Relaxed structures: monolayer ZrS3 on VSe2

The learned potential PET-MAD placed the sheet on the contact. DFT then relaxed the sheet and the contact's outer planes.

The sheet on a slab of the contact (S42Se52V26Zr14), relaxed in r2SCAN+rVV10:
134
Lattice="-7.2693 5.1548 0 -10.9039 -10.3096 0 0 0 32.572" pbc="T T F"
Se -14.632 -6.741 7.054
Se -11.277 -6.344 7.054
Se -7.922 -5.948 7.054
Se -16.589 -3.965 7.054
Se -13.234 -3.569 7.054
Se -9.879 -3.172 7.054
Se -6.524 -2.776 7.054
Se -3.169 -2.379 7.054
Se -11.836 -0.397 7.054
Se -8.481 0 7.054
Se -5.126 0.396 7.054
Se -1.771 0.793 7.054
Se -7.083 3.172 7.054
V -11.09 -8.327 8.584
V -16.403 -5.948 8.584
V -13.047 -5.551 8.584
V -9.692 -5.155 8.584
V -6.337 -4.758 8.584
V -15.005 -2.776 8.584
V -11.65 -2.379 8.584
V -8.294 -1.983 8.584
V -4.939 -1.586 8.584
V -1.584 -1.19 8.584
V -10.252 0.793 8.584
V -6.897 1.19 8.584
V -3.541 1.586 8.584
Se -12.861 -7.534 10.102
Se -9.506 -7.137 10.102
Se -14.818 -4.758 10.102
Se -11.463 -4.362 10.102
Se -8.108 -3.965 10.102
Se -4.753 -3.569 10.102
Se -13.42 -1.586 10.102
Se -10.065 -1.19 10.102
Se -6.71 -0.793 10.102
Se -3.355 -0.397 10.102
Se 0 0 10.102
Se -8.667 1.983 10.102
Se -5.312 2.379 10.102
Se -11.22 -6.244 13.146
Se -16.672 -3.996 13.146
Se -11.953 -0.385 13.135
Se -14.644 -6.599 13.2
Se -7.982 -5.897 13.195
Se -13.317 -3.536 13.164
Se -9.909 -3.012 13.203
Se -6.493 -2.697 13.169
Se -3.189 -2.421 13.159
Se -8.479 0.07 13.208
Se -5.042 0.454 13.172
Se -1.787 0.831 13.236
Se -7.157 3.16 13.165
V -9.614 -4.832 14.623
V -3.412 1.927 14.616
V -11.122 -8.227 14.681
V -16.727 -5.945 14.73
V -12.82 -5.427 14.684
V -6.533 -4.661 14.654
V -11.943 -2.281 14.719
V -8.127 -1.769 14.67
V -4.804 -1.569 14.744
V -10.495 0.671 14.724
V -6.67 1.201 14.678
V -15.191 -3.011 14.763
V -1.716 -1.428 14.792
Se -12.852 -7.384 16.249
Se -9.556 -7.059 16.165
Se -14.894 -4.783 16.218
Se -4.842 -3.55 16.24
Se -13.577 -1.544 16.226
Se -10.139 -1.176 16.187
Se -3.366 -0.336 16.205
Se -8.701 1.908 16.209
Se -5.292 2.454 16.229
Se -11.468 -4.245 16.254
Se -8.146 -3.831 16.26
Se -6.671 -0.708 16.263
Se -0.143 0.035 16.253
S -13.338 -8.404 19.599
S -9.697 -8.411 19.562
S -16.946 -5.326 19.598
S -13.311 -5.314 19.575
S -9.674 -5.288 19.559
S -6.035 -5.279 19.573
S -13.325 -3.244 19.553
S -9.691 -3.219 19.577
S -6.06 -3.209 19.597
S -6.03 -0.151 19.635
S -2.405 -0.164 19.62
S -9.665 -0.128 19.593
S -9.698 1.942 19.612
S -6.069 1.919 19.616
Zr -15.134 -4.27 21.143
Zr -11.501 -4.266 21.137
Zr -7.87 -4.261 21.147
Zr -11.498 -9.427 21.163
Zr -11.504 0.896 21.164
Zr -7.869 0.892 21.183
Zr -4.23 0.888 21.186
S -11.5 -6.844 22.04
S -7.867 -6.843 22.032
S -11.502 -1.687 22.041
S -15.136 -6.843 22.059
S -7.868 -1.687 22.061
S -4.232 -1.688 22.076
S -7.867 3.466 22.074
S -16.944 -4.266 23.023
S -13.315 -4.265 23.01
S -9.688 -4.266 23.012
S -6.057 -4.265 23.024
S -9.692 0.89 23.042
S -2.405 0.889 23.043
S -6.051 0.89 23.052
Zr -13.312 -6.84 23.919
Zr -9.681 -6.842 23.907
Zr -13.321 -1.689 23.906
Zr -9.69 -1.691 23.921
Zr -6.054 -1.69 23.937
Zr -2.414 -1.688 23.943
Zr -6.045 3.469 23.936
S -11.493 -7.873 25.484
S -15.123 -5.801 25.495
S -11.491 -5.803 25.482
S -7.865 -5.808 25.477
S -15.137 -2.724 25.477
S -11.512 -2.728 25.482
S -7.878 -2.73 25.496
S -4.236 -2.726 25.508
S -11.51 -0.658 25.485
S -7.878 -0.659 25.5
S -4.237 -0.655 25.509
S -7.861 2.434 25.509
S -4.22 2.438 25.498
S -7.861 4.505 25.508

The sheet on a slab of the contact (S48Se64V32Zr16), relaxed in r2SCAN+rVV10:
160
Lattice="7.2693 5.1548 0 -7.2693 15.4644 0 0 0 32.9522" pbc="T T F"
Se -0.454 1.826 7.095
Se 2.726 2.792 7.095
Se 0.454 5.047 7.095
Se 3.635 6.014 7.095
Se -1.817 7.303 7.095
Se 1.363 8.269 7.095
Se 4.543 9.236 7.095
Se -4.089 9.558 7.095
Se -0.909 10.524 7.095
Se 2.272 11.491 7.095
Se -3.18 12.78 7.095
Se 0 13.746 7.095
Se -5.452 15.035 7.095
Se -2.272 16.001 7.095
Se 0.909 16.968 7.095
Se -1.363 19.223 7.095
V 1.363 1.396 8.672
V -0.909 3.651 8.672
V 2.272 4.618 8.672
V 5.452 5.584 8.672
V 0 6.873 8.672
V 3.18 7.84 8.672
V -2.272 9.128 8.672
V 0.909 10.095 8.672
V 4.089 11.061 8.672
V -4.543 11.383 8.672
V -1.363 12.35 8.672
V 1.817 13.317 8.672
V -3.635 14.605 8.672
V -0.454 15.572 8.672
V -2.726 17.827 8.672
V 0.454 18.794 8.672
Se 0 0 10.236
Se 0.909 3.222 10.236
Se 4.089 4.188 10.236
Se -1.363 5.477 10.236
Se 1.817 6.444 10.236
Se 4.998 7.41 10.236
Se -3.635 7.732 10.236
Se -0.454 8.699 10.236
Se 2.726 9.665 10.236
Se -2.726 10.954 10.236
Se 0.454 11.921 10.236
Se -4.998 13.209 10.236
Se -1.817 14.176 10.236
Se 1.363 15.142 10.236
Se -4.089 16.431 10.236
Se -0.909 17.397 10.236
Se -0.394 1.897 13.424
Se 2.829 2.828 13.367
Se 0.474 5.015 13.375
Se 3.664 6.033 13.415
Se -1.731 7.384 13.369
Se 1.387 8.303 13.418
Se 4.514 9.307 13.432
Se -4.031 9.632 13.435
Se -0.811 10.562 13.373
Se 2.356 11.626 13.365
Se -3.162 12.745 13.382
Se 0.028 13.766 13.421
Se -5.361 15.113 13.369
Se -2.247 16.033 13.423
Se 0.879 17.037 13.436
Se -1.272 19.357 13.363
V -1.06 3.664 14.936
V -4.702 11.405 14.946
V 1.658 1.486 15.004
V 2.302 4.515 14.996
V 5.532 5.813 14.955
V 0.047 6.701 14.95
V 3.089 7.771 14.963
V -1.979 9.216 15.01
V 1.128 10.31 14.972
V 4.174 11.368 14.966
V -1.335 12.251 15.005
V 1.895 13.545 14.963
V -3.589 14.434 14.957
V -0.548 15.5 14.97
V -2.499 18.044 14.972
V 0.544 19.101 14.967
Se 0.984 3.268 16.541
Se 4.191 4.3 16.546
Se -1.319 5.531 16.549
Se -0.281 8.75 16.511
Se 2.841 9.772 16.506
Se -2.652 10.999 16.546
Se -3.914 16.487 16.51
Se -0.792 17.508 16.512
Se 0.123 0.154 16.566
Se 1.848 6.446 16.575
Se 5.024 7.507 16.594
Se -3.515 7.883 16.572
Se 0.555 12.027 16.552
Se -4.953 13.267 16.563
Se -1.788 14.177 16.584
Se 1.384 15.239 16.599
S -0.88 4.48 19.941
S 2.747 4.487 19.927
S 6.405 6.538 19.94
S -0.867 6.55 19.936
S -0.881 9.642 19.941
S -4.517 11.694 19.937
S -0.886 11.712 19.943
S 2.755 11.676 19.907
S -4.5 14.806 19.917
S -0.877 19.933 19.936
S 2.781 6.556 19.96
S -4.502 9.625 19.954
S 2.753 9.607 19.983
S -0.856 14.787 19.958
S -4.511 16.876 19.97
S -0.879 16.858 19.969
Zr 0.944 5.515 21.51
Zr 4.58 5.505 21.512
Zr -2.694 10.671 21.516
Zr 0.939 10.671 21.512
Zr 4.577 10.67 21.509
Zr -6.325 15.815 21.511
Zr -2.691 15.818 21.52
Zr 0.947 15.822 21.524
S 0.943 2.934 22.407
S -2.693 8.09 22.406
S 0.939 8.091 22.407
S 4.582 8.088 22.407
S -2.694 13.245 22.411
S 0.945 13.244 22.41
S -2.69 18.398 22.411
S 0.947 18.399 22.411
S -0.875 5.512 23.379
S 2.761 5.511 23.38
S 6.397 5.511 23.381
S -4.506 10.667 23.39
S -0.875 10.666 23.383
S 2.76 10.669 23.38
S -4.511 15.821 23.385
S -0.874 15.821 23.391
Zr -0.874 2.935 24.277
Zr 2.759 2.935 24.278
Zr -0.875 8.088 24.277
Zr 2.761 8.09 24.274
Zr -4.508 13.245 24.283
Zr -0.874 13.243 24.28
Zr 2.762 13.242 24.28
Zr -0.874 18.4 24.281
S 0.942 1.901 25.848
S 0.942 3.971 25.847
S 4.577 3.972 25.847
S -2.69 7.052 25.848
S 0.945 7.053 25.844
S 4.577 7.055 25.845
S -2.69 9.122 25.849
S 0.944 9.124 25.845
S 4.577 9.125 25.845
S 0.944 12.207 25.849
S 0.944 14.277 25.85
S -2.693 17.366 25.849
S -2.69 12.209 25.851
S -6.327 14.281 25.851
S -2.69 14.28 25.851
S 0.942 17.365 25.852
